Relaxed structures from a DFT study of EtOH adsorbed on Si0.5Ge0.5(100)-(2×1), with one Cl on each dimer atom

They can include metastable forms and reference structures, such as a clean host or a free molecule. Learned potentials proposed many of the starting structures, and made any amorphous part.

A slab (C2Cl8Ge28H22OSi28), relaxed in r2SCAN+rVV10 with the first 32 atoms held:
89
Lattice="11.0667 0 0 0 11.0667 0 0 0 32" pbc="T T F"
H 3.596 0.844 5.008
H 9.13 0.837 5.006
H 4.705 1.918 5.013
H 10.255 1.961 5.027
H 0.814 3.579 5.035
H 6.37 3.603 5.013
H 1.926 4.693 5.019
H 7.489 4.716 5.039
H 9.122 6.337 5.039
H 3.593 6.367 5
H 4.722 7.495 5.027
H 10.248 7.492 5.04
H 0.82 9.111 5.042
H 6.348 9.117 5.04
H 1.931 10.231 5.012
H 7.464 10.232 5.009
Ge 2.767 0 5.954
Ge 8.3 0 5.954
Si 0 2.767 5.954
Ge 5.533 2.767 5.954
Ge 2.767 5.533 5.954
Si 8.3 5.533 5.954
Si 0 8.3 5.954
Si 5.533 8.3 5.954
Si 1.383 1.383 7.337
Ge 6.917 1.383 7.337
Si 4.15 4.15 7.337
Ge 9.683 4.15 7.337
Si 1.383 6.917 7.337
Si 6.917 6.917 7.337
Ge 4.15 9.683 7.337
Ge 9.683 9.683 7.337
Si 2.73 2.803 8.67
Si 0.052 5.512 8.695
Ge 5.539 5.527 8.718
Ge 2.755 8.275 8.734
Si 8.256 8.308 8.68
Si 5.545 11.051 8.712
Ge 11.06 0.047 8.754
Ge 8.327 2.744 8.781
Ge 4.122 1.388 9.998
Ge 9.662 6.902 9.971
Si 1.394 9.7 10.043
Si 1.371 4.123 10.122
Si 6.935 4.16 10.071
Si 9.707 1.401 10.22
Ge 4.166 6.916 10.209
Ge 6.904 9.673 10.16
Ge 5.549 2.767 11.402
Si 8.29 5.549 11.357
Ge 11.052 8.323 11.351
Si 2.758 11.051 11.357
Ge 8.325 0.007 11.633
Si 0.028 2.77 11.56
Ge 2.742 5.479 11.598
Si 5.536 8.308 11.623
Si 1.422 1.286 12.805
Ge 9.642 4.232 12.847
Si 6.976 6.846 12.827
Si 4.097 9.775 12.824
Ge 1.298 6.962 12.895
Si 9.769 9.625 12.884
Ge 6.835 1.424 12.994
Ge 4.228 4.086 12.97
Ge 3.242 2.152 14.117
Si 6.048 5.127 14.145
Si 10.557 6.037 14.125
Ge 8.821 7.773 14.075
Ge 2.246 8.874 14.071
Si 0.48 10.594 14.064
Si 5.007 0.412 14.159
Ge 7.785 3.345 14.186
Cl 5.479 5.94 15.945
Cl 0 0.006 15.998
Cl 5.508 10.625 15.951
Cl 2.431 2.743 16.064
Cl 8.694 2.863 16.091
Cl 11.044 5.61 16.066
Cl 8.334 8.286 16.123
Cl 2.676 8.389 16.139
O 5.555 2.745 16.299
H 4.743 3.267 16.326
H 6.672 1.707 17.63
C 5.779 2.329 17.66
H 4.94 1.703 17.982
H 6.809 4.121 18.271
C 5.964 3.508 18.587
H 5.07 4.135 18.608
H 6.15 3.155 19.604

A slab (C2Cl8Ge28H22OSi28), relaxed in r2SCAN+rVV10 with the first 32 atoms held:
89
Lattice="11.0667 0 0 0 11.0667 0 0 0 32" pbc="T T F"
H 3.596 0.844 5.008
H 9.13 0.837 5.006
H 4.705 1.918 5.013
H 10.255 1.961 5.027
H 0.814 3.579 5.035
H 6.37 3.603 5.013
H 1.926 4.693 5.019
H 7.489 4.716 5.039
H 9.122 6.337 5.039
H 3.593 6.367 5
H 4.722 7.495 5.027
H 10.248 7.492 5.04
H 0.82 9.111 5.042
H 6.348 9.117 5.04
H 1.931 10.231 5.012
H 7.464 10.232 5.009
Ge 2.767 0 5.954
Ge 8.3 0 5.954
Si 0 2.767 5.954
Ge 5.533 2.767 5.954
Ge 2.767 5.533 5.954
Si 8.3 5.533 5.954
Si 0 8.3 5.954
Si 5.533 8.3 5.954
Si 1.383 1.383 7.337
Ge 6.917 1.383 7.337
Si 4.15 4.15 7.337
Ge 9.683 4.15 7.337
Si 1.383 6.917 7.337
Si 6.917 6.917 7.337
Ge 4.15 9.683 7.337
Ge 9.683 9.683 7.337
Si 2.724 2.81 8.67
Si 0.049 5.518 8.693
Ge 5.534 5.535 8.722
Ge 2.757 8.275 8.74
Si 8.255 8.301 8.683
Si 5.541 11.049 8.705
Ge 0.005 0.04 8.756
Ge 8.33 2.744 8.775
Ge 4.113 1.384 9.985
Ge 9.663 6.898 9.982
Si 1.379 4.151 10.12
Si 6.939 4.161 10.06
Si 1.404 9.698 10.062
Si 9.715 1.401 10.206
Ge 4.16 6.917 10.226
Ge 6.878 9.653 10.15
Ge 5.544 2.767 11.366
Si 8.293 5.534 11.367
Ge 11.064 8.309 11.371
Si 2.776 11.052 11.379
Si 0.042 2.784 11.534
Ge 2.743 5.489 11.633
Ge 8.32 11.05 11.576
Si 5.529 8.298 11.654
Si 1.432 1.323 12.786
Si 6.983 6.825 12.84
Ge 6.84 1.392 12.912
Ge 9.664 4.215 12.851
Si 9.751 9.635 12.854
Si 4.078 9.756 12.882
Ge 4.266 4.088 12.956
Ge 1.307 6.984 12.963
Ge 7.689 3.378 14.028
Si 0.407 10.685 14.021
Si 5.012 0.443 14.118
Ge 3.271 2.177 14.09
Si 10.541 6.034 14.137
Ge 8.817 7.783 14.056
Ge 2.156 8.973 14.133
Si 5.907 5.284 14.269
Cl 4.397 6.701 14.938
Cl 10.881 0.233 15.889
O 6.426 5.154 16.022
Cl 2.728 2.672 16.141
Cl 10.961 5.537 16.087
Cl 8.238 8.296 16.099
Cl 5.507 11.016 16.051
Cl 8.253 2.849 16.16
H 7.046 4.391 16.206
Cl 2.389 8.788 16.293
H 5.824 6.837 17.06
C 6.08 5.815 17.316
H 4.057 5.103 17.415
H 7.021 5.804 17.866
C 4.974 5.067 18.001
H 5.244 4.025 18.175
H 4.784 5.537 18.968

A slab (C2Cl8Ge28H22OSi28), relaxed in r2SCAN+rVV10 with the first 32 atoms held:
89
Lattice="11.0667 0 0 0 11.0667 0 0 0 32" pbc="T T F"
H 3.596 0.844 5.008
H 9.13 0.837 5.006
H 4.705 1.918 5.013
H 10.255 1.961 5.027
H 0.814 3.579 5.035
H 6.37 3.603 5.013
H 1.926 4.693 5.019
H 7.489 4.716 5.039
H 9.122 6.337 5.039
H 3.593 6.367 5
H 4.722 7.495 5.027
H 10.248 7.492 5.04
H 0.82 9.111 5.042
H 6.348 9.117 5.04
H 1.931 10.231 5.012
H 7.464 10.232 5.009
Ge 2.767 0 5.954
Ge 8.3 0 5.954
Si 0 2.767 5.954
Ge 5.533 2.767 5.954
Ge 2.767 5.533 5.954
Si 8.3 5.533 5.954
Si 0 8.3 5.954
Si 5.533 8.3 5.954
Si 1.383 1.383 7.337
Ge 6.917 1.383 7.337
Si 4.15 4.15 7.337
Ge 9.683 4.15 7.337
Si 1.383 6.917 7.337
Si 6.917 6.917 7.337
Ge 4.15 9.683 7.337
Ge 9.683 9.683 7.337
Si 2.725 2.805 8.667
Si 0.047 5.513 8.697
Ge 5.537 5.533 8.717
Ge 2.752 8.281 8.735
Si 8.259 8.301 8.682
Si 5.546 11.048 8.71
Ge 0.001 0.043 8.757
Ge 8.331 2.742 8.779
Ge 4.114 1.383 9.986
Ge 9.66 6.897 9.987
Si 1.366 4.125 10.12
Si 6.937 4.162 10.06
Si 1.4 9.701 10.06
Si 9.715 1.4 10.216
Ge 4.163 6.922 10.208
Ge 6.905 9.665 10.156
Ge 5.537 2.774 11.367
Si 8.281 5.538 11.373
Ge 11.054 8.321 11.367
Si 2.769 11.057 11.374
Si 0.034 2.765 11.565
Ge 2.729 5.491 11.589
Si 5.537 8.307 11.627
Ge 8.338 11.06 11.614
Si 1.434 1.295 12.824
Si 6.967 6.843 12.843
Si 4.105 9.769 12.843
Ge 6.833 1.415 12.926
Ge 4.219 4.098 12.932
Ge 9.653 4.228 12.861
Ge 1.295 6.962 12.919
Si 9.774 9.629 12.898
Si 5.014 0.446 14.128
Ge 3.268 2.183 14.112
Ge 7.762 3.324 14.132
Si 6.038 5.092 14.123
Ge 8.814 7.773 14.078
Ge 2.254 8.876 14.09
Si 0.485 10.605 14.083
Si 10.553 6.03 14.151
Cl 11.059 0.069 15.999
Cl 5.556 5.619 16.041
Cl 5.495 11.006 16.049
Cl 2.715 2.69 16.138
Cl 10.998 5.547 16.082
Cl 8.214 8.323 16.094
Cl 2.788 8.387 16.127
Cl 8.275 2.848 16.175
H 0.033 8.3 17.402
H 9.362 7.064 18.227
C 10.849 8.297 18.471
H 10.239 9.19 18.666
O 10.127 7.117 18.808
H 1.658 7.452 19.085
H 1.622 9.223 19.076
C 1.042 8.327 19.299
H 0.8 8.324 20.363

A slab (C2Cl8Ge28H22OSi28), relaxed in r2SCAN+rVV10 with the first 32 atoms held:
89
Lattice="11.0667 0 0 0 11.0667 0 0 0 32" pbc="T T F"
H 3.596 0.844 5.008
H 9.13 0.837 5.006
H 4.705 1.918 5.013
H 10.255 1.961 5.027
H 0.814 3.579 5.035
H 6.37 3.603 5.013
H 1.926 4.693 5.019
H 7.489 4.716 5.039
H 9.122 6.337 5.039
H 3.593 6.367 5
H 4.722 7.495 5.027
H 10.248 7.492 5.04
H 0.82 9.111 5.042
H 6.348 9.117 5.04
H 1.931 10.231 5.012
H 7.464 10.232 5.009
Ge 2.767 0 5.954
Ge 8.3 0 5.954
Si 0 2.767 5.954
Ge 5.533 2.767 5.954
Ge 2.767 5.533 5.954
Si 8.3 5.533 5.954
Si 0 8.3 5.954
Si 5.533 8.3 5.954
Si 1.383 1.383 7.337
Ge 6.917 1.383 7.337
Si 4.15 4.15 7.337
Ge 9.683 4.15 7.337
Si 1.383 6.917 7.337
Si 6.917 6.917 7.337
Ge 4.15 9.683 7.337
Ge 9.683 9.683 7.337
Si 2.721 2.809 8.672
Si 0.05 5.511 8.702
Ge 5.535 5.529 8.711
Ge 2.754 8.276 8.738
Si 8.259 8.301 8.677
Si 5.543 11.051 8.71
Ge 0.006 0.042 8.751
Ge 8.335 2.743 8.782
Ge 4.11 1.386 9.99
Ge 9.659 6.9 9.982
Si 1.369 4.129 10.137
Si 6.933 4.163 10.058
Si 1.4 9.703 10.058
Ge 6.904 9.663 10.148
Si 9.738 1.409 10.211
Ge 4.152 6.897 10.208
Ge 5.524 2.788 11.374
Si 8.268 5.55 11.364
Ge 11.046 8.329 11.361
Si 2.761 11.063 11.38
Ge 8.354 0 11.581
Si 0.042 2.773 11.591
Ge 2.715 5.492 11.629
Si 5.531 8.288 11.601
Ge 9.64 4.256 12.85
Si 6.963 6.858 12.837
Si 4.105 9.742 12.809
Si 1.455 1.308 12.864
Ge 6.855 1.41 12.882
Ge 1.248 6.974 12.933
Si 9.766 9.644 12.884
Ge 4.204 4.082 12.98
Ge 8.893 7.715 13.992
Si 5.086 0.374 14.068
Ge 7.76 3.321 14.095
Si 6.047 5.094 14.114
Ge 2.247 8.88 14.069
Si 0.482 10.606 14.072
Ge 3.354 2.095 14.157
Si 10.695 5.843 14.3
Cl 1.139 4.453 15.011
Cl 5.662 10.842 15.945
Cl 11.044 0.045 16.002
O 10.161 6.011 16.045
Cl 5.607 5.621 16.054
Cl 8.295 8.289 16.101
Cl 2.745 8.4 16.135
Cl 8.302 2.864 16.16
H 9.529 6.77 16.204
Cl 3.083 2.278 16.31
H 10.732 4.336 17.109
C 10.473 5.36 17.352
H 1.429 6.064 17.496
H 9.519 5.377 17.879
C 0.497 6.109 18.058
H 0.227 7.154 18.215
H 0.659 5.647 19.034

A slab (C2Cl8Ge28H22OSi28), relaxed in r2SCAN+rVV10 with the first 32 atoms held:
89
Lattice="11.0667 0 0 0 11.0667 0 0 0 32" pbc="T T F"
H 3.596 0.844 5.008
H 9.13 0.837 5.006
H 4.705 1.918 5.013
H 10.255 1.961 5.027
H 0.814 3.579 5.035
H 6.37 3.603 5.013
H 1.926 4.693 5.019
H 7.489 4.716 5.039
H 9.122 6.337 5.039
H 3.593 6.367 5
H 4.722 7.495 5.027
H 10.248 7.492 5.04
H 0.82 9.111 5.042
H 6.348 9.117 5.04
H 1.931 10.231 5.012
H 7.464 10.232 5.009
Ge 2.767 0 5.954
Ge 8.3 0 5.954
Si 0 2.767 5.954
Ge 5.533 2.767 5.954
Ge 2.767 5.533 5.954
Si 8.3 5.533 5.954
Si 0 8.3 5.954
Si 5.533 8.3 5.954
Si 1.383 1.383 7.337
Ge 6.917 1.383 7.337
Si 4.15 4.15 7.337
Ge 9.683 4.15 7.337
Si 1.383 6.917 7.337
Si 6.917 6.917 7.337
Ge 4.15 9.683 7.337
Ge 9.683 9.683 7.337
Si 2.731 2.799 8.668
Si 0.044 5.521 8.699
Ge 5.537 5.537 8.716
Ge 2.745 8.287 8.736
Si 8.258 8.299 8.682
Si 5.548 11.045 8.708
Ge 0.006 0.037 8.761
Ge 8.329 2.741 8.772
Ge 4.11 1.365 9.99
Ge 9.648 6.895 10
Si 1.378 4.138 10.108
Si 6.941 4.162 10.051
Si 1.408 9.708 10.082
Si 9.706 1.394 10.205
Ge 4.177 6.951 10.201
Ge 6.89 9.646 10.154
Ge 5.537 2.773 11.347
Si 8.25 5.546 11.385
Ge 11.046 8.324 11.384
Si 2.81 11.024 11.412
Si 0.038 2.768 11.523
Ge 2.751 5.516 11.57
Ge 8.314 11.052 11.599
Si 5.529 8.318 11.665
Si 1.44 1.316 12.763
Ge 9.667 4.214 12.816
Ge 6.814 1.404 12.909
Ge 4.239 4.122 12.903
Si 6.924 6.838 12.904
Ge 1.329 6.979 12.92
Si 9.764 9.666 12.917
Si 4.144 9.766 12.976
Ge 8.876 7.704 13.972
Si 0.494 10.664 14.048
Ge 3.231 2.247 14.064
Ge 7.808 3.278 14.087
Si 10.6 5.991 14.112
Ge 2.216 8.909 14.131
Si 4.982 0.541 14.178
Si 6.077 5.015 14.154
Cl 5.631 8.373 15.043
H 7.275 8.08 15.71
O 8.292 7.897 15.8
Cl 0.078 0.258 15.955
Cl 2.605 2.844 16.052
Cl 8.397 2.763 16.113
Cl 5.637 5.229 16.145
Cl 10.944 5.553 16.087
Cl 5.426 0.412 16.179
Cl 2.397 8.452 16.244
H 8.696 9.878 16.299
H 9.966 8.69 16.681
C 8.893 8.884 16.707
C 8.302 8.697 18.076
H 7.224 8.866 18.058
H 8.501 7.693 18.451
H 8.749 9.421 18.758
